Relaxed structures from a DFT study of NH2NH adsorbed on Ir(211)

They can include metastable forms and reference structures, such as a clean host or a free molecule. Learned potentials proposed many of the starting structures, and made any amorphous part.

A slab (H3Ir72N2), relaxed in rev-vdW-DF2 with the first 36 atoms held:
77
Lattice="10.5678 0 0 -2.1136 10.3543 0 0 0 25" pbc="T T F"
Ir 9.511 0.863 6
Ir 7.397 2.589 6
Ir 5.284 4.314 6
Ir 3.17 6.04 6
Ir 1.057 7.766 6
Ir -1.057 9.492 6
Ir 3.523 0 6.788
Ir 1.409 1.726 6.788
Ir -0.705 3.451 6.788
Ir 7.75 5.177 6.788
Ir 5.636 6.903 6.788
Ir 3.523 8.629 6.788
Ir 5.988 0.863 7.575
Ir 3.875 2.589 7.575
Ir 1.761 4.314 7.575
Ir -0.352 6.04 7.575
Ir 8.102 7.766 7.575
Ir 5.988 9.492 7.575
Ir 0 0 8.363
Ir 8.454 1.726 8.363
Ir 6.341 3.451 8.363
Ir 4.227 5.177 8.363
Ir 2.114 6.903 8.363
Ir 0 8.629 8.363
Ir 2.466 0.863 9.151
Ir 0.352 2.589 9.151
Ir 8.806 4.314 9.151
Ir 6.693 6.04 9.151
Ir 4.579 7.766 9.151
Ir 2.466 9.492 9.151
Ir 7.045 0 9.938
Ir 4.932 1.726 9.938
Ir 2.818 3.451 9.938
Ir 0.705 5.177 9.938
Ir -1.409 6.903 9.938
Ir 7.045 8.629 9.938
Ir 9.493 0.843 10.719
Ir 7.385 2.566 10.718
Ir 5.271 4.297 10.718
Ir 3.152 6.025 10.717
Ir 1.042 7.745 10.719
Ir -1.072 9.473 10.719
Ir 1.388 1.702 11.456
Ir 9.846 3.425 11.457
Ir 7.73 5.15 11.459
Ir 5.614 6.878 11.459
Ir 3.501 8.608 11.456
Ir 1.39 10.329 11.456
Ir 5.98 0.885 12.279
Ir 3.878 2.595 12.252
Ir 1.781 4.316 12.267
Ir -0.339 6.04 12.26
Ir 8.109 7.773 12.256
Ir 5.985 9.506 12.26
Ir 8.46 1.73 13.148
Ir 6.344 3.455 13.135
Ir 4.228 5.181 13.132
Ir 2.117 6.907 13.149
Ir 0 8.624 13.153
Ir 8.45 10.353 13.153
Ir 2.432 0.822 13.768
Ir 0.344 2.572 13.775
Ir 8.797 4.304 13.78
Ir 6.691 6.036 13.781
Ir 4.571 7.754 13.78
Ir 2.452 9.476 13.774
Ir 0.651 5.096 14.502
Ir 9.109 6.827 14.502
Ir 6.982 8.563 14.502
Ir 4.867 10.281 14.503
Ir 4.883 1.661 14.55
Ir 2.762 3.382 14.558
N 4.036 2.77 16.095
H 5.43 4.192 16.105
H 3.564 2.185 16.792
N 4.835 3.72 16.798
H 4.218 4.426 17.219

A slab (H3Ir72N2), relaxed in rev-vdW-DF2 with the first 36 atoms held:
77
Lattice="10.5678 0 0 -2.1136 10.3543 0 0 0 25" pbc="T T F"
Ir 9.511 0.863 6
Ir 7.397 2.589 6
Ir 5.284 4.314 6
Ir 3.17 6.04 6
Ir 1.057 7.766 6
Ir -1.057 9.492 6
Ir 3.523 0 6.788
Ir 1.409 1.726 6.788
Ir -0.705 3.451 6.788
Ir 7.75 5.177 6.788
Ir 5.636 6.903 6.788
Ir 3.523 8.629 6.788
Ir 5.988 0.863 7.575
Ir 3.875 2.589 7.575
Ir 1.761 4.314 7.575
Ir -0.352 6.04 7.575
Ir 8.102 7.766 7.575
Ir 5.988 9.492 7.575
Ir 0 0 8.363
Ir 8.454 1.726 8.363
Ir 6.341 3.451 8.363
Ir 4.227 5.177 8.363
Ir 2.114 6.903 8.363
Ir 0 8.629 8.363
Ir 2.466 0.863 9.151
Ir 0.352 2.589 9.151
Ir 8.806 4.314 9.151
Ir 6.693 6.04 9.151
Ir 4.579 7.766 9.151
Ir 2.466 9.492 9.151
Ir 7.045 0 9.938
Ir 4.932 1.726 9.938
Ir 2.818 3.451 9.938
Ir 0.705 5.177 9.938
Ir -1.409 6.903 9.938
Ir 7.045 8.629 9.938
Ir 9.499 0.843 10.718
Ir 7.388 2.577 10.714
Ir 5.267 4.298 10.718
Ir 3.156 6.021 10.719
Ir 1.041 7.747 10.721
Ir -1.073 9.474 10.719
Ir 1.395 1.703 11.448
Ir 5.616 6.885 11.448
Ir 9.846 3.424 11.459
Ir 7.726 5.155 11.459
Ir 3.489 8.609 11.482
Ir 1.397 10.318 11.482
Ir 6.004 0.881 12.241
Ir 3.902 2.581 12.28
Ir 1.775 4.313 12.259
Ir -0.348 6.045 12.255
Ir 8.098 7.779 12.259
Ir 5.976 9.516 12.28
Ir 10.565 0.007 13.146
Ir 8.456 1.733 13.136
Ir 6.347 3.454 13.136
Ir 4.235 5.176 13.146
Ir 2.114 6.884 13.143
Ir -0.018 8.625 13.143
Ir 2.428 0.864 13.771
Ir 0.343 2.581 13.78
Ir 8.802 4.309 13.78
Ir 6.687 6.029 13.78
Ir 4.588 7.729 13.771
Ir 2.433 9.451 13.813
Ir 4.878 1.683 14.547
Ir 2.757 3.383 14.505
Ir 0.65 5.105 14.502
Ir 9.099 6.835 14.502
Ir 6.99 8.555 14.505
Ir 4.9 10.294 14.547
N 5.572 0.351 16.02
N 2.53 9.57 15.973
H 2.946 8.731 16.403
H 1.625 9.81 16.402
H 5.794 0.622 16.987

A slab (H3Ir72N2), relaxed in rev-vdW-DF2 with the first 36 atoms held:
77
Lattice="10.5678 0 0 -2.1136 10.3543 0 0 0 25" pbc="T T F"
Ir 9.511 0.863 6
Ir 7.397 2.589 6
Ir 5.284 4.314 6
Ir 3.17 6.04 6
Ir 1.057 7.766 6
Ir -1.057 9.492 6
Ir 3.523 0 6.788
Ir 1.409 1.726 6.788
Ir -0.705 3.451 6.788
Ir 7.75 5.177 6.788
Ir 5.636 6.903 6.788
Ir 3.523 8.629 6.788
Ir 5.988 0.863 7.575
Ir 3.875 2.589 7.575
Ir 1.761 4.314 7.575
Ir -0.352 6.04 7.575
Ir 8.102 7.766 7.575
Ir 5.988 9.492 7.575
Ir 0 0 8.363
Ir 8.454 1.726 8.363
Ir 6.341 3.451 8.363
Ir 4.227 5.177 8.363
Ir 2.114 6.903 8.363
Ir 0 8.629 8.363
Ir 2.466 0.863 9.151
Ir 0.352 2.589 9.151
Ir 8.806 4.314 9.151
Ir 6.693 6.04 9.151
Ir 4.579 7.766 9.151
Ir 2.466 9.492 9.151
Ir 7.045 0 9.938
Ir 4.932 1.726 9.938
Ir 2.818 3.451 9.938
Ir 0.705 5.177 9.938
Ir -1.409 6.903 9.938
Ir 7.045 8.629 9.938
Ir 9.496 0.845 10.718
Ir 7.384 2.564 10.72
Ir 5.268 4.297 10.715
Ir 3.15 6.023 10.717
Ir 1.041 7.746 10.721
Ir -1.072 9.472 10.721
Ir 1.388 1.703 11.452
Ir 9.846 3.425 11.456
Ir 7.726 5.147 11.462
Ir 5.614 6.878 11.458
Ir 3.5 8.606 11.457
Ir 1.388 10.33 11.456
Ir 5.979 0.881 12.281
Ir 3.882 2.592 12.251
Ir 1.782 4.306 12.277
Ir -0.343 6.044 12.258
Ir 8.108 7.772 12.253
Ir 5.99 9.501 12.254
Ir 8.459 1.726 13.149
Ir 6.344 3.45 13.121
Ir 4.23 5.181 13.126
Ir 2.114 6.902 13.143
Ir 0.001 0.002 13.155
Ir 0.006 8.631 13.153
Ir 2.439 0.84 13.769
Ir 0.34 2.575 13.776
Ir 8.797 4.303 13.778
Ir 6.686 6.033 13.779
Ir 4.569 7.748 13.779
Ir 2.468 9.487 13.782
Ir 2.758 3.42 14.543
Ir 0.633 5.111 14.502
Ir 9.101 6.83 14.502
Ir 6.987 8.558 14.499
Ir 4.899 10.266 14.503
Ir 4.88 1.663 14.562
N 4.928 2.62 16.289
N 3.895 3.63 16.335
H 4.288 4.584 16.356
H 5.826 3.043 16.553
H 3.304 3.48 17.162

A slab (H3Ir72N2), relaxed in rev-vdW-DF2 with the first 36 atoms held:
77
Lattice="10.5678 0 0 -2.1136 10.3543 0 0 0 25" pbc="T T F"
Ir 9.511 0.863 6
Ir 7.397 2.589 6
Ir 5.284 4.314 6
Ir 3.17 6.04 6
Ir 1.057 7.766 6
Ir -1.057 9.492 6
Ir 3.523 0 6.788
Ir 1.409 1.726 6.788
Ir -0.705 3.451 6.788
Ir 7.75 5.177 6.788
Ir 5.636 6.903 6.788
Ir 3.523 8.629 6.788
Ir 5.988 0.863 7.575
Ir 3.875 2.589 7.575
Ir 1.761 4.314 7.575
Ir -0.352 6.04 7.575
Ir 8.102 7.766 7.575
Ir 5.988 9.492 7.575
Ir 0 0 8.363
Ir 8.454 1.726 8.363
Ir 6.341 3.451 8.363
Ir 4.227 5.177 8.363
Ir 2.114 6.903 8.363
Ir 0 8.629 8.363
Ir 2.466 0.863 9.151
Ir 0.352 2.589 9.151
Ir 8.806 4.314 9.151
Ir 6.693 6.04 9.151
Ir 4.579 7.766 9.151
Ir 2.466 9.492 9.151
Ir 7.045 0 9.938
Ir 4.932 1.726 9.938
Ir 2.818 3.451 9.938
Ir 0.705 5.177 9.938
Ir -1.409 6.903 9.938
Ir 7.045 8.629 9.938
Ir 9.495 0.844 10.72
Ir 7.383 2.569 10.718
Ir 5.269 4.294 10.718
Ir 3.158 6.014 10.718
Ir 1.042 7.748 10.717
Ir -1.076 9.472 10.712
Ir 1.388 1.705 11.453
Ir 9.843 3.431 11.463
Ir 7.732 5.156 11.454
Ir 5.619 6.876 11.453
Ir 3.502 8.601 11.459
Ir 1.388 10.327 11.456
Ir 5.997 0.868 12.257
Ir 3.88 2.598 12.253
Ir 1.742 4.335 12.294
Ir -0.35 6.043 12.265
Ir 8.126 7.753 12.277
Ir 5.999 9.497 12.258
Ir 4.227 5.177 13.146
Ir 2.126 6.909 13.112
Ir 0.003 8.629 13.127
Ir -2.111 10.347 13.133
Ir 8.463 1.728 13.159
Ir 6.345 3.451 13.158
Ir 2.462 0.838 13.774
Ir 0.347 2.557 13.77
Ir 8.775 4.288 13.773
Ir 6.669 6.009 13.768
Ir 4.572 7.757 13.775
Ir 2.463 9.485 13.779
Ir 4.873 1.66 14.499
Ir 2.782 3.342 14.5
Ir 6.978 8.544 14.497
Ir 4.884 10.275 14.503
Ir 0.768 5.09 14.585
Ir 9.047 6.946 14.575
N -0.024 6.53 15.911
H 0.665 7.213 16.246
N 0.087 5.284 16.599
H -0.832 4.891 16.828
H 0.75 5.283 17.382
